Relaxed point defects in OC35Al2Si34 (Pmm2)

Each is one defect in a periodic cell, named by the atoms that it adds and removes. Nearby atoms may have rearranged, and its site needn't be the most stable one. Unless it was free, the lattice is the bulk crystal's, which may come from another functional.

Si in place of one O atom (Al4C70OSi69, charge +3, atomic moments summing to 0.4 μB), relaxed in r2SCAN:
144
Lattice="0 0 8.7316 9.2519 0 0 0 18.5159 0" pbc="T T T"
C 0.008 3.092 0.034
C 6.156 3.112 0.01
C 0 6.185 0.008
C 3.087 6.189 0.004
C 6.165 6.189 0.007
C 0 9.258 0.007
C 3.086 9.258 0.004
C 6.166 9.258 0.005
C 0 12.331 0.008
C 3.087 12.327 0.004
C 6.164 12.327 0.007
C 0.008 15.425 0.034
C 6.156 15.404 0.01
Al 7.694 0 0.883
Si 4.612 0 1.037
Al 1.587 0 1.105
Si 4.613 3.139 1.079
Si 1.569 3.151 1.09
Si 7.701 3.157 1.066
Si 1.548 6.21 1.089
Si 4.623 6.202 1.094
Si 7.706 6.205 1.086
Si 1.545 9.258 1.09
Si 4.625 9.258 1.092
Si 7.707 9.258 1.089
Si 1.548 12.307 1.089
Si 4.623 12.314 1.094
Si 7.706 12.311 1.086
Si 1.569 15.365 1.09
Si 4.613 15.378 1.079
Si 7.7 15.359 1.066
C 4.608 1.568 2.128
C 4.608 16.949 2.128
C 1.544 1.626 2.202
C 7.722 1.551 2.209
C 4.622 4.649 2.186
C 7.71 4.645 2.188
C 1.545 4.669 2.183
C 1.542 7.728 2.187
C 4.626 7.724 2.189
C 7.71 7.722 2.188
C 1.542 10.788 2.187
C 4.626 10.793 2.189
C 7.71 10.794 2.188
C 1.545 13.848 2.183
C 4.622 13.867 2.186
C 7.71 13.872 2.188
C 1.544 16.89 2.202
C 7.722 16.965 2.208
Si 6.072 1.663 3.234
Si 0.077 1.863 3.229
Si 0.076 16.653 3.228
Si 6.072 16.854 3.234
Si 3.094 1.579 3.263
Si 0.006 4.725 3.27
Si 3.084 4.67 3.276
Si 6.161 4.679 3.27
Si 0.001 7.742 3.273
Si 3.084 7.731 3.275
Si 6.166 7.732 3.274
Si 0.001 10.775 3.273
Si 3.084 10.786 3.274
Si 6.166 10.785 3.274
Si 0.006 13.791 3.27
Si 3.084 13.846 3.276
Si 6.161 13.837 3.271
Si 3.094 16.937 3.263
Si 7.975 0 3.362
C 6.247 0 4.218
C 3.173 0 4.27
C 3.085 3.109 4.361
C 6.164 3.118 4.365
C 0.001 3.207 4.418
C -0.001 6.214 4.374
C 3.083 6.188 4.372
C 6.169 6.189 4.37
C -0.001 9.258 4.372
C 3.083 9.258 4.371
C 6.169 9.258 4.371
C -0.001 12.302 4.374
C 3.083 12.328 4.372
C 6.169 12.327 4.37
C 0 15.309 4.418
C 3.085 15.407 4.361
C 6.164 15.399 4.366
Al 1.694 0 5.53
Si 4.616 0 5.457
Si 4.615 3.133 5.45
Si 1.564 3.161 5.473
Si 7.698 3.16 5.474
Si 1.545 6.212 5.46
Si 4.626 6.199 5.457
Si 7.708 6.213 5.46
Si 1.542 9.258 5.458
Si 4.626 9.258 5.457
Si 7.709 9.258 5.459
Si 1.545 12.304 5.46
Si 4.625 12.318 5.457
Si 7.708 12.303 5.46
Si 1.564 15.355 5.473
Si 4.614 15.383 5.45
Si 7.698 15.356 5.474
Al 7.545 0 5.749
C 4.636 1.568 6.498
C 4.636 16.948 6.498
C 1.525 1.625 6.567
C 7.718 1.662 6.622
C 4.628 4.647 6.551
C 1.547 4.671 6.559
C 7.705 4.67 6.558
C 1.542 7.728 6.556
C 4.627 7.722 6.552
C 7.708 7.728 6.556
C 1.542 10.788 6.556
C 4.627 10.794 6.552
C 7.708 10.788 6.556
C 1.547 13.845 6.559
C 7.705 13.846 6.558
C 4.628 13.87 6.551
C 1.525 16.892 6.566
C 7.717 16.854 6.622
Si 3.098 1.562 7.632
Si 6.129 1.597 7.643
Si 0.019 1.694 7.571
Si 0.002 4.681 7.633
Si 3.088 4.673 7.639
Si 6.165 4.676 7.641
Si 0 7.732 7.638
Si 3.086 7.731 7.64
Si 6.165 7.731 7.641
Si 0 10.784 7.638
Si 3.086 10.786 7.639
Si 6.165 10.785 7.641
Si 0.002 13.835 7.633
Si 3.088 13.844 7.639
Si 6.164 13.84 7.641
Si 0.019 16.822 7.571
Si 6.129 16.92 7.643
Si 3.098 16.954 7.632
O 0.009 0 8.591
C 6.096 0 8.618
C 3.115 0 8.65
C 3.089 3.109 8.715
C 3.089 15.407 8.715

Si in place of one O atom (Al4C70OSi69, charge +1, atomic moments summing to 0.5 μB), loosely relaxed in r2SCAN:
144
Lattice="0 0 8.7316 9.2519 0 0 0 18.5159 0" pbc="T T T"
C 0.004 3.128 0.019
C 6.134 3.157 0.003
C 0.004 15.388 0.019
C 6.134 15.359 0.004
Si 4.616 0 1.043
Al 1.569 0 1.103
Al 7.672 0.001 1.071
Si 4.615 3.135 1.09
Si 1.566 3.156 1.075
Si 7.685 3.179 1.061
Si 1.544 6.207 1.08
Si 4.621 6.195 1.086
Si 7.702 6.213 1.08
Si 1.541 9.258 1.081
Si 4.622 9.258 1.083
Si 7.704 9.258 1.081
Si 1.544 12.309 1.08
Si 4.621 12.321 1.086
Si 7.702 12.304 1.08
Si 7.685 15.338 1.061
Si 1.566 15.36 1.075
Si 4.615 15.382 1.091
C 4.624 1.566 2.139
C 7.695 1.666 2.123
C 7.696 16.851 2.124
C 4.624 16.951 2.139
C 1.546 1.652 2.168
C 1.541 4.681 2.175
C 4.618 4.658 2.188
C 7.706 4.687 2.174
C 1.539 7.732 2.175
C 4.622 7.725 2.178
C 7.706 7.734 2.177
C 1.539 10.785 2.175
C 4.622 10.791 2.178
C 7.706 10.783 2.177
C 1.541 13.835 2.175
C 7.706 13.829 2.175
C 4.618 13.859 2.188
C 1.546 16.864 2.169
Si 9.25 1.864 3.135
Si 9.251 16.652 3.136
Si 3.087 1.581 3.242
Si 6.176 1.607 3.214
Si 3.087 16.935 3.243
Si 6.176 16.91 3.215
Si 3.076 4.664 3.271
Si 6.165 4.665 3.267
Si 9.249 4.727 3.267
Si 3.08 7.728 3.264
Si 6.163 7.728 3.265
Si 9.249 7.743 3.264
Si 3.08 10.788 3.264
Si 6.163 10.788 3.265
Si 9.249 10.773 3.264
Si 9.249 13.789 3.267
Si 3.076 13.852 3.271
Si 6.165 13.851 3.267
C 6.252 0 4.232
Si 8.829 0.001 4.188
C 3.145 0 4.266
C 3.079 3.109 4.357
C 6.168 3.109 4.356
C 9.246 3.22 4.383
C 3.079 6.194 4.361
C 6.165 6.193 4.36
C 9.248 6.229 4.365
C 3.08 9.258 4.359
C 6.165 9.258 4.36
C 9.249 9.258 4.363
C 3.079 12.322 4.361
C 6.165 12.323 4.36
C 9.248 12.287 4.365
C 9.246 15.297 4.383
C 3.079 15.407 4.357
C 6.168 15.408 4.356
Si 4.612 0 5.443
Si 4.622 3.12 5.434
Si 1.541 6.211 5.449
Si 4.621 6.197 5.444
Si 1.54 9.258 5.449
Si 4.622 9.258 5.446
Si 7.705 9.258 5.45
Si 1.541 12.305 5.45
Si 4.621 12.319 5.444
Si 4.622 15.396 5.434
Si 1.544 3.15 5.455
Si 7.698 3.157 5.461
Si 7.705 6.213 5.45
Si 7.705 12.304 5.451
Si 1.544 15.366 5.456
Si 7.698 15.359 5.462
Al 1.689 0 5.589
Al 7.312 0 5.908
C 4.628 1.572 6.509
C 1.544 4.677 6.542
C 4.623 4.655 6.529
C 7.703 4.682 6.547
C 1.539 7.731 6.547
C 4.622 7.726 6.54
C 7.705 7.733 6.548
C 1.54 10.785 6.547
C 4.622 10.791 6.54
C 7.705 10.784 6.548
C 1.544 13.839 6.542
C 7.702 13.834 6.548
C 4.623 13.862 6.529
C 4.628 16.944 6.509
C 1.52 1.642 6.595
C 1.521 16.874 6.595
C 7.692 1.696 6.661
C 7.692 16.82 6.661
Si 3.093 1.571 7.641
Si 0 1.682 7.602
Si 0.001 4.678 7.622
Si 3.087 4.666 7.623
Si 6.153 4.68 7.624
Si 3.083 7.729 7.63
Si 6.16 7.732 7.631
Si 9.249 7.731 7.63
Si 3.083 10.787 7.63
Si 6.16 10.785 7.631
Si 9.249 10.785 7.63
Si 0.001 13.839 7.622
Si 3.087 13.85 7.624
Si 6.153 13.836 7.624
Si 0 16.834 7.601
Si 3.093 16.946 7.642
Si 6.117 1.619 7.684
Si 6.117 16.898 7.684
C 6.119 0 8.636
O 9.246 0 8.602
C 3.112 0 8.65
C 3.094 3.126 8.714
C 3.084 6.192 8.724
C 6.16 6.199 8.726
C 9.248 6.194 8.728
C 3.082 9.258 8.726
C 6.162 9.258 8.727
C 9.248 9.258 8.728
C 3.084 12.324 8.724
C 6.16 12.317 8.726
C 9.248 12.322 8.728
C 3.094 15.391 8.714

Si in place of one O atom (Al4C70OSi69, charge -1, atomic moments summing to 0.5 μB), loosely relaxed in r2SCAN:
144
Lattice="0 0 8.7316 9.2519 0 0 0 18.5159 0" pbc="T T T"
C -0.001 3.127 0.024
C 0 6.19 0.001
C 3.089 6.193 0
C 6.163 6.193 0
C 0 9.257 0.003
C 3.086 9.257 0.004
C 6.166 9.257 0.004
C 0 12.324 0.001
C 3.089 12.322 0
C 6.164 12.322 0
C -0.001 15.388 0.024
Al 1.584 -0.001 1.107
Si 4.626 -0.001 1.06
Al 7.665 -0.001 1.108
Si 4.626 3.124 1.099
Si 1.576 3.153 1.069
Si 7.675 3.152 1.071
Si 1.545 6.2 1.088
Si 4.626 6.187 1.097
Si 7.706 6.2 1.089
Si 1.543 9.257 1.091
Si 4.626 9.257 1.095
Si 7.709 9.257 1.091
Si 1.546 12.315 1.088
Si 4.626 12.328 1.097
Si 7.706 12.315 1.089
Si 1.577 15.362 1.069
Si 4.626 15.391 1.098
Si 7.675 15.363 1.071
C 1.564 1.673 2.137
C 7.686 1.671 2.139
C 1.564 16.842 2.137
C 7.686 16.843 2.139
C 4.625 1.57 2.151
C 1.544 4.683 2.179
C 4.626 4.657 2.2
C 7.708 4.682 2.18
C 1.543 7.731 2.183
C 4.626 7.724 2.189
C 7.709 7.731 2.183
C 1.543 10.784 2.183
C 4.626 10.791 2.189
C 7.709 10.784 2.183
C 1.544 13.832 2.179
C 7.708 13.833 2.18
C 4.626 13.858 2.2
C 4.625 16.944 2.151
Si 0 1.793 3.123
Si 0 16.721 3.123
Si 3.078 1.56 3.247
Si 6.171 1.559 3.247
Si 3.078 16.955 3.247
Si 6.171 16.955 3.247
Si 3.079 4.649 3.278
Si 6.173 4.648 3.278
Si 0 4.699 3.276
Si 0 7.737 3.272
Si 3.082 7.724 3.275
Si 6.169 7.724 3.275
Si 0 10.778 3.272
Si 3.082 10.791 3.275
Si 6.169 10.791 3.275
Si 0 13.816 3.276
Si 3.079 13.866 3.278
Si 6.172 13.866 3.278
Si -0.001 -0.001 4.272
C 3.132 -0.001 4.286
C 6.117 -0.001 4.286
C 3.081 3.103 4.364
C 6.17 3.103 4.364
C 0 3.197 4.379
C 0 6.223 4.368
C 3.082 6.192 4.368
C 6.17 6.191 4.367
C 0 9.257 4.371
C 3.084 9.257 4.371
C 6.168 9.257 4.371
C 0 12.292 4.368
C 3.082 12.323 4.368
C 6.17 12.324 4.367
C 0 15.317 4.379
C 3.081 15.411 4.364
C 6.17 15.412 4.364
Si 4.625 0 5.414
Si 4.626 3.099 5.444
Si 4.625 15.416 5.444
Si 1.544 3.121 5.466
Si 7.708 3.12 5.466
Si 1.542 6.2 5.457
Si 4.626 6.189 5.451
Si 7.71 6.199 5.457
Si 1.542 9.257 5.46
Si 4.626 9.257 5.459
Si 7.71 9.257 5.46
Si 1.542 12.315 5.457
Si 4.626 12.326 5.451
Si 7.71 12.316 5.457
Si 1.544 15.394 5.466
Si 7.708 15.395 5.466
Al 1.754 -0.001 5.684
Al 7.498 -0.001 5.682
C 4.625 1.567 6.523
C 1.545 4.673 6.546
C 4.626 4.655 6.53
C 7.707 4.672 6.546
C 1.545 13.842 6.546
C 7.707 13.842 6.546
C 4.626 13.86 6.53
C 4.625 16.948 6.523
C 1.543 7.729 6.554
C 4.626 7.723 6.55
C 7.708 7.729 6.554
C 1.543 10.786 6.554
C 4.626 10.792 6.55
C 7.708 10.786 6.554
C 1.557 1.665 6.659
C 7.693 1.665 6.66
C 1.557 16.849 6.659
C 7.693 16.85 6.659
Si 9.251 1.666 7.604
Si 0 4.66 7.628
Si 3.094 4.66 7.627
Si 6.158 4.66 7.627
Si 0 7.725 7.64
Si 3.086 7.725 7.642
Si 6.166 7.725 7.641
Si 0 10.79 7.64
Si 3.086 10.79 7.641
Si 6.166 10.79 7.641
Si 0 13.855 7.628
Si 3.093 13.855 7.627
Si 6.158 13.855 7.627
Si 9.251 16.849 7.604
Si 3.112 1.584 7.669
Si 6.139 1.584 7.669
Si 3.112 16.931 7.669
Si 6.139 16.931 7.669
O 9.251 0 8.615
C 3.131 -0.001 8.663
C 6.12 -0.001 8.663
C 3.116 3.149 8.728
C 6.136 3.149 8.728
C 3.116 15.366 8.728
C 6.136 15.366 8.728

Si in place of one Al atom (Al7C140O4Si137, charge +1), loosely relaxed in r2SCAN:
288
Lattice="-9.2519 0 8.7316 -9.2519 0 -8.7316 0 -18.5159 0" pbc="T T T"
C -9.251 -15.427 -8.7
C -9.253 -12.34 -8.722
C -9.253 -9.258 -8.723
C -9.254 -6.176 -8.723
C -9.252 -3.088 -8.701
C -7.728 -16.988 -6.565
C -7.729 -1.526 -6.567
C -10.781 -16.917 -6.513
C -10.796 -13.869 -6.541
C -7.709 -13.884 -6.543
C -10.795 -10.796 -6.543
C -7.709 -10.799 -6.543
C -10.795 -7.719 -6.543
C -7.71 -7.716 -6.543
C -10.797 -4.646 -6.542
C -7.709 -4.631 -6.544
C -10.781 -1.598 -6.515
Si -12.356 -16.966 -5.468
Si -6.137 -16.977 -5.466
Si -9.266 -16.888 -5.52
Si -9.254 -13.878 -5.458
Si -6.164 -13.88 -5.453
Si -12.337 -10.797 -5.452
Si -9.253 -10.799 -5.454
Si -6.166 -10.799 -5.452
Si -12.337 -7.719 -5.452
Si -9.253 -7.716 -5.454
Si -6.166 -7.717 -5.452
Si -9.254 -4.637 -5.458
Si -6.165 -4.635 -5.453
Si -9.266 -1.625 -5.52
Si -12.356 -1.549 -5.468
Si -6.138 -1.538 -5.466
Si -12.341 -13.877 -5.449
Si -12.341 -4.638 -5.449
O -9.254 -0.002 -4.498
C -12.341 -15.425 -4.361
C -6.172 -15.432 -4.376
C -12.335 -12.338 -4.359
C -9.251 -12.347 -4.361
C -6.168 -12.342 -4.363
C -12.335 -9.258 -4.359
C -9.251 -9.258 -4.361
C -6.168 -9.258 -4.362
C -12.335 -6.178 -4.359
C -9.251 -6.169 -4.361
C -6.168 -6.173 -4.363
C -12.341 -3.09 -4.361
C -6.173 -3.083 -4.376
C -12.38 0 -4.44
C -6.126 0 -4.44
C -9.243 -15.452 -4.349
C -9.243 -3.063 -4.35
Si -13.884 -15.417 -3.276
Si -10.807 -15.416 -3.263
Si -7.698 -15.415 -3.26
Si -4.623 -15.422 -3.282
Si -13.878 -12.335 -3.27
Si -10.795 -12.333 -3.27
Si -7.707 -12.335 -3.27
Si -4.626 -12.339 -3.269
Si -13.878 -9.258 -3.269
Si -10.793 -9.258 -3.269
Si -7.709 -9.258 -3.27
Si -4.627 -9.258 -3.269
Si -13.878 -6.18 -3.27
Si -10.795 -6.182 -3.27
Si -7.707 -6.18 -3.27
Si -4.627 -6.177 -3.269
Si -13.884 -3.098 -3.277
Si -10.807 -3.099 -3.263
Si -7.698 -3.1 -3.26
Si -4.623 -3.093 -3.282
Si -13.885 0 -3.32
Al -10.849 0 -3.266
Al -7.664 0 -3.266
Si -4.619 0 -3.312
C -13.888 -16.966 -2.206
C -4.623 -16.959 -2.217
C -13.878 -13.878 -2.178
C -10.792 -13.872 -2.183
C -7.708 -13.873 -2.183
C -4.628 -13.883 -2.183
C -13.877 -10.798 -2.176
C -10.792 -10.797 -2.179
C -7.709 -10.798 -2.181
C -4.627 -10.799 -2.179
C -13.877 -7.718 -2.176
C -10.792 -7.719 -2.179
C -7.709 -7.717 -2.181
C -4.627 -7.717 -2.179
C -13.878 -4.637 -2.178
C -10.792 -4.643 -2.183
C -7.709 -4.643 -2.183
C -4.628 -4.632 -2.183
C -4.623 -1.557 -2.217
C -13.889 -1.55 -2.206
C -10.78 -16.92 -2.145
C -7.728 -16.919 -2.147
C -10.781 -1.596 -2.145
C -7.728 -1.597 -2.147
Si -9.253 -16.871 -1.152
Si -9.253 -1.644 -1.152
Si -15.419 -16.951 -1.105
Si -12.352 -16.964 -1.101
Si -6.155 -16.967 -1.103
Si -3.094 -16.965 -1.101
Si -15.418 -13.87 -1.09
Si -12.335 -13.878 -1.088
Si -9.25 -13.876 -1.093
Si -6.167 -13.879 -1.087
Si -3.086 -13.878 -1.088
Si -15.419 -10.795 -1.087
Si -12.334 -10.797 -1.087
Si -9.25 -10.798 -1.089
Si -6.168 -10.798 -1.087
Si -3.087 -10.797 -1.087
Si -15.419 -7.721 -1.087
Si -12.334 -7.719 -1.087
Si -9.25 -7.718 -1.089
Si -6.168 -7.718 -1.087
Si -3.087 -7.719 -1.087
Si -15.418 -4.646 -1.09
Si -12.335 -4.638 -1.088
Si -9.25 -4.64 -1.093
Si -6.168 -4.637 -1.088
Si -3.086 -4.638 -1.088
Si -15.419 -1.565 -1.105
Si -12.352 -1.552 -1.101
Si -3.095 -1.551 -1.101
Si -6.155 -1.549 -1.103
C -12.397 0 -0.075
O -9.258 0 -0.127
C -6.125 0 -0.077
C -3.116 0 -0.078
O -18.416 -18.504 -0.038
C -15.416 -15.42 0.001
C -12.337 -15.421 0.002
C -9.252 -15.437 0.029
C -6.166 -15.422 0
C -3.084 -15.421 0.001
C -15.418 -12.338 0.007
C -12.334 -12.338 0.004
C -9.251 -12.343 0.006
C -6.168 -12.339 0.004
C -3.086 -12.339 0.005
C -15.419 -9.258 0.008
C -12.334 -9.258 0.006
C -9.251 -9.258 0.004
C -6.168 -9.258 0.004
C -3.085 -9.258 0.006
C -15.419 -6.178 0.007
C -12.334 -6.177 0.004
C -9.251 -6.172 0.005
C -6.168 -6.176 0.004
C -3.086 -6.177 0.004
C -15.417 -3.096 0.001
C -12.337 -3.094 0.001
C -9.252 -3.078 0.028
C -6.166 -3.094 -0.001
C -3.085 -3.095 0.001
C -15.448 0 -0.022
Si -4.625 0 1.047
Si -16.893 -18.514 1.108
Si -16.949 -15.404 1.087
Si -13.872 -15.413 1.087
Si -10.803 -15.409 1.105
Si -7.698 -15.409 1.104
Si -4.627 -15.416 1.086
Si -1.558 -15.406 1.106
Si -16.96 -12.335 1.095
Si -13.875 -12.337 1.097
Si -10.794 -12.332 1.096
Si -7.707 -12.332 1.096
Si -4.627 -12.337 1.097
Si -1.548 -12.332 1.098
Si -16.961 -9.258 1.096
Si -13.876 -9.258 1.097
Si -10.792 -9.258 1.096
Si -7.709 -9.258 1.095
Si -4.628 -9.258 1.096
Si -1.545 -9.258 1.097
Si -16.96 -6.18 1.094
Si -13.875 -6.178 1.097
Si -10.794 -6.184 1.096
Si -7.707 -6.184 1.096
Si -4.627 -6.179 1.097
Si -1.548 -6.184 1.098
Si -16.949 -3.11 1.087
Si -13.872 -3.103 1.087
Si -10.803 -3.107 1.105
Si -7.698 -3.106 1.104
Si -4.628 -3.099 1.086
Si -1.559 -3.109 1.106
Si -13.869 0 1.069
Al -10.841 0 1.089
Al -7.666 0 1.089
Al -1.59 0.001 1.101
C -13.874 -16.957 2.15
C -4.627 -16.957 2.147
C -13.874 -1.558 2.15
C -4.627 -1.558 2.146
C -10.776 -16.918 2.215
C -7.726 -16.918 2.214
C -13.876 -13.881 2.189
C -10.794 -13.868 2.187
C -7.709 -13.868 2.187
C -4.626 -13.88 2.188
C -13.877 -10.798 2.188
C -10.794 -10.796 2.188
C -7.71 -10.796 2.188
C -4.626 -10.798 2.189
C -13.877 -7.717 2.188
C -10.794 -7.72 2.188
C -7.71 -7.72 2.187
C -4.626 -7.718 2.188
C -13.876 -4.635 2.189
C -10.795 -4.648 2.187
C -7.709 -4.648 2.187
C -4.626 -4.636 2.187
C -10.776 -1.597 2.215
C -7.726 -1.598 2.214
Si -9.249 -16.871 3.208
Si -9.249 -1.644 3.208
Si -12.337 -16.966 3.266
Si -6.158 -16.967 3.259
Si -12.333 -13.877 3.281
Si -9.251 -13.873 3.273
Si -6.167 -13.875 3.278
Si -12.335 -10.797 3.28
Si -9.252 -10.797 3.276
Si -6.168 -10.796 3.278
Si -12.335 -7.719 3.279
Si -9.252 -7.72 3.276
Si -6.168 -7.72 3.278
Si -12.333 -4.639 3.281
Si -9.251 -4.644 3.273
Si -6.167 -4.641 3.277
Si -12.337 -1.549 3.266
Si -6.158 -1.548 3.259
O -9.251 0 4.239
C -12.373 0 4.292
C -6.13 0 4.288
C -12.333 -15.424 4.369
C -9.251 -15.439 4.394
C -6.167 -15.422 4.365
C -12.337 -12.338 4.372
C -9.252 -12.341 4.373
C -6.167 -12.337 4.372
C -12.337 -9.258 4.372
C -9.253 -9.258 4.373
C -6.168 -9.258 4.372
C -12.337 -6.178 4.371
C -9.253 -6.175 4.373
C -6.167 -6.179 4.371
C -12.333 -3.092 4.368
C -9.251 -3.078 4.393
C -6.167 -3.094 4.364
Al -7.67 0.001 5.45
Si -10.799 -15.41 5.474
Si -7.698 -15.405 5.465
Si -10.797 -12.331 5.462
Si -7.708 -12.328 5.46
Si -10.795 -9.258 5.462
Si -7.709 -9.258 5.461
Si -10.797 -6.186 5.461
Si -7.708 -6.188 5.46
Si -10.8 -3.108 5.472
Si -7.697 -3.112 5.463
Al -10.83 0.001 5.456
C -10.769 -16.924 6.593
C -7.724 -16.916 6.583
C -10.795 -13.867 6.554
C -7.709 -13.866 6.552
C -10.795 -10.796 6.555
C -7.71 -10.795 6.556
C -10.795 -7.72 6.555
C -7.71 -7.721 6.556
C -7.709 -4.65 6.552
C -10.795 -4.649 6.553
C -10.771 -1.593 6.591
C -7.724 -1.6 6.581
Si -9.242 -16.845 7.576
Si -9.253 -13.864 7.637
Si -9.253 -10.795 7.644
Si -9.253 -7.721 7.643
Si -9.253 -4.654 7.636
Si -9.243 -1.682 7.567
